Relaxed surfaces of TaC (P63/mmc)

Miller indices refer to the conventional cell with roughly a = 3.1 Å, c = 15.8 Å. A slab's termination, or an adsorbate's site, needn't be the most stable one. Unless it was free, the lattice is the bulk crystal's, which may come from another functional.

A (10-10) slab (24 C and 24 Ta atoms), relaxed in RPBE:
48
Lattice="3.1703 0 0 0 15.9006 0 0 0 28.6278" pbc="T T F"
C 0 3.975 7.83
Ta 1.585 2.584 8.533
Ta 1.585 5.366 8.533
C 0 1.214 9.238
C 0 6.736 9.238
C 1.585 3.975 10.241
Ta 1.585 0.09 10.318
Ta 1.585 7.86 10.318
C 0 9.294 11.06
C 0 14.557 11.06
Ta 0 2.551 11.169
Ta 0 5.399 11.169
C 1.585 1.285 12.037
C 1.585 6.665 12.037
Ta 1.585 10.407 12.062
Ta 1.585 13.444 12.062
C 0 11.925 12.845
Ta 0 0.047 12.991
C 0 3.975 12.96
Ta 0 7.904 12.991
Ta 1.585 2.548 13.841
Ta 1.585 5.403 13.841
C 1.585 9.276 13.806
C 1.585 14.575 13.806
C 0 1.326 14.822
C 0 6.624 14.822
Ta 0 10.498 14.787
Ta 0 13.353 14.787
Ta 1.585 7.997 15.637
Ta 1.585 15.854 15.637
C 1.585 11.925 15.668
C 1.585 3.975 15.783
Ta 0 2.456 16.566
Ta 0 5.494 16.566
C 0 9.236 16.591
C 0 14.615 16.591
Ta 1.585 10.502 17.459
Ta 1.585 13.349 17.459
C 1.585 1.344 17.568
C 1.585 6.607 17.568
Ta 0 8.04 18.31
Ta 0 15.811 18.31
C 0 11.925 18.387
C 1.585 9.164 19.39
C 1.585 14.687 19.39
Ta 0 10.534 20.095
Ta 0 13.317 20.095
C 1.585 11.925 20.798

A (10-10) slab with O added as an adsorbate (48 C, 1 O and 48 Ta atoms), relaxed in RPBE with the first 48 atoms held:
97
Lattice="6.3406 0 0 0 15.9006 0 0 0 28.6278" pbc="T T F"
C 0 3.975 6.58
C 3.17 3.975 6.58
Ta 1.585 2.584 7.283
Ta 4.755 2.584 7.283
Ta 1.585 5.366 7.283
Ta 4.755 5.366 7.283
C 0 1.214 7.988
C 3.17 1.214 7.988
C 0 6.736 7.988
C 3.17 6.736 7.988
C 1.585 3.975 8.991
C 4.755 3.975 8.991
Ta 1.585 0.09 9.068
Ta 4.755 0.09 9.068
Ta 1.585 7.86 9.068
Ta 4.755 7.86 9.068
C 0 9.294 9.81
C 3.17 9.294 9.81
C 0 14.557 9.81
C 3.17 14.557 9.81
Ta 0 2.551 9.919
Ta 3.17 2.551 9.919
Ta 0 5.399 9.919
Ta 3.17 5.399 9.919
C 1.585 1.285 10.787
C 4.755 1.285 10.787
C 1.585 6.665 10.787
C 4.755 6.665 10.787
Ta 1.585 10.407 10.812
Ta 4.755 10.407 10.812
Ta 1.585 13.444 10.812
Ta 4.755 13.444 10.812
C 0 11.925 11.595
C 3.17 11.925 11.595
Ta 0 0.047 11.741
Ta 3.17 0.047 11.741
C 0 3.975 11.71
C 3.17 3.975 11.71
Ta 0 7.904 11.741
Ta 3.17 7.904 11.741
Ta 1.585 2.548 12.591
Ta 4.755 2.548 12.591
Ta 1.585 5.403 12.591
Ta 4.755 5.403 12.591
C 1.585 9.276 12.556
C 4.755 9.276 12.556
C 1.585 14.575 12.556
C 4.755 14.575 12.556
Ta 0 10.497 13.542
Ta 3.17 10.492 13.54
Ta 0 13.354 13.542
Ta 3.17 13.359 13.54
C 0 1.339 13.574
C 3.17 1.315 13.559
C 0 6.611 13.574
C 3.17 6.635 13.559
Ta 1.561 7.983 14.381
Ta 4.779 7.983 14.381
C 1.585 11.925 14.412
C 4.756 11.925 14.412
Ta 1.561 15.868 14.381
Ta 4.779 15.868 14.381
C 1.631 3.975 14.467
C 4.71 3.975 14.467
Ta 3.17 2.461 15.283
Ta 3.17 5.489 15.283
C 0 9.239 15.342
C 3.17 9.233 15.334
C 0 14.612 15.342
C 3.17 14.618 15.334
Ta 0 2.529 15.513
Ta 0 5.421 15.513
Ta 1.587 10.501 16.207
Ta 4.754 10.501 16.207
Ta 1.587 13.35 16.207
Ta 4.754 13.35 16.207
C 1.601 1.317 16.3
C 4.74 1.317 16.3
C 1.601 6.634 16.3
C 4.74 6.634 16.3
O 0 3.975 16.834
Ta 3.17 8.044 17.049
Ta 3.17 15.807 17.049
Ta 0 8.055 17.071
C 0 11.925 17.138
C 3.17 11.925 17.135
Ta 0 15.796 17.071
C 1.584 9.166 18.137
C 4.757 9.166 18.137
C 1.584 14.685 18.137
C 4.757 14.685 18.137
Ta 3.17 10.534 18.841
Ta 3.17 13.317 18.841
Ta 0 10.538 18.851
Ta 0 13.313 18.851
C 1.585 11.925 19.54
C 4.756 11.925 19.54

A (10-10) slab (48 C and 48 Ta atoms), relaxed in RPBE with the first 48 atoms held:
96
Lattice="6.3406 0 0 0 15.9006 0 0 0 28.6278" pbc="T T F"
C 0 3.975 6.58
C 3.17 3.975 6.58
Ta 1.585 2.584 7.283
Ta 4.755 2.584 7.283
Ta 1.585 5.366 7.283
Ta 4.755 5.366 7.283
C 0 1.214 7.988
C 3.17 1.214 7.988
C 0 6.736 7.988
C 3.17 6.736 7.988
C 1.585 3.975 8.991
C 4.755 3.975 8.991
Ta 1.585 0.09 9.068
Ta 4.755 0.09 9.068
Ta 1.585 7.86 9.068
Ta 4.755 7.86 9.068
C 0 9.294 9.81
C 3.17 9.294 9.81
C 0 14.557 9.81
C 3.17 14.557 9.81
Ta 0 2.551 9.919
Ta 3.17 2.551 9.919
Ta 0 5.399 9.919
Ta 3.17 5.399 9.919
C 1.585 1.285 10.787
C 4.755 1.285 10.787
C 1.585 6.665 10.787
C 4.755 6.665 10.787
Ta 1.585 10.407 10.812
Ta 4.755 10.407 10.812
Ta 1.585 13.444 10.812
Ta 4.755 13.444 10.812
C 0 11.925 11.595
C 3.17 11.925 11.595
Ta 0 0.047 11.741
Ta 3.17 0.047 11.741
C 0 3.975 11.71
C 3.17 3.975 11.71
Ta 0 7.904 11.741
Ta 3.17 7.904 11.741
Ta 1.585 2.548 12.591
Ta 4.755 2.548 12.591
Ta 1.585 5.403 12.591
Ta 4.755 5.403 12.591
C 1.585 9.276 12.556
C 4.755 9.276 12.556
C 1.585 14.575 12.556
C 4.755 14.575 12.556
Ta 0 10.497 13.538
Ta 3.17 10.497 13.538
Ta 0 13.354 13.538
Ta 3.17 13.354 13.538
C 0 1.329 13.57
C 3.17 1.329 13.57
C 0 6.622 13.57
C 3.17 6.622 13.57
Ta 1.585 7.994 14.384
Ta 4.756 7.994 14.384
C 1.585 11.925 14.416
C 4.755 11.925 14.416
Ta 1.585 15.857 14.384
Ta 4.756 15.857 14.384
C 1.583 3.975 14.527
C 4.758 3.975 14.527
Ta 0 2.459 15.314
Ta 3.17 2.46 15.315
Ta 0 5.491 15.314
Ta 3.17 5.491 15.315
C 0 9.237 15.339
C 3.17 9.237 15.338
C 0 14.614 15.339
C 3.17 14.614 15.338
Ta 1.585 10.499 16.21
Ta 4.756 10.499 16.21
Ta 1.585 13.352 16.21
Ta 4.756 13.352 16.21
C 1.586 1.343 16.315
C 4.755 1.343 16.315
C 1.586 6.607 16.315
C 4.755 6.607 16.315
Ta 0 8.036 17.057
Ta 3.17 8.037 17.056
C 0 11.925 17.137
C 3.17 11.925 17.138
Ta 0 15.815 17.057
Ta 3.17 15.814 17.056
C 1.585 9.16 18.138
C 4.755 9.16 18.138
C 1.585 14.691 18.138
C 4.755 14.691 18.138
Ta 0 10.532 18.841
Ta 3.17 10.532 18.842
Ta 0 13.319 18.841
Ta 3.17 13.319 18.842
C 1.585 11.925 19.537
C 4.755 11.925 19.537
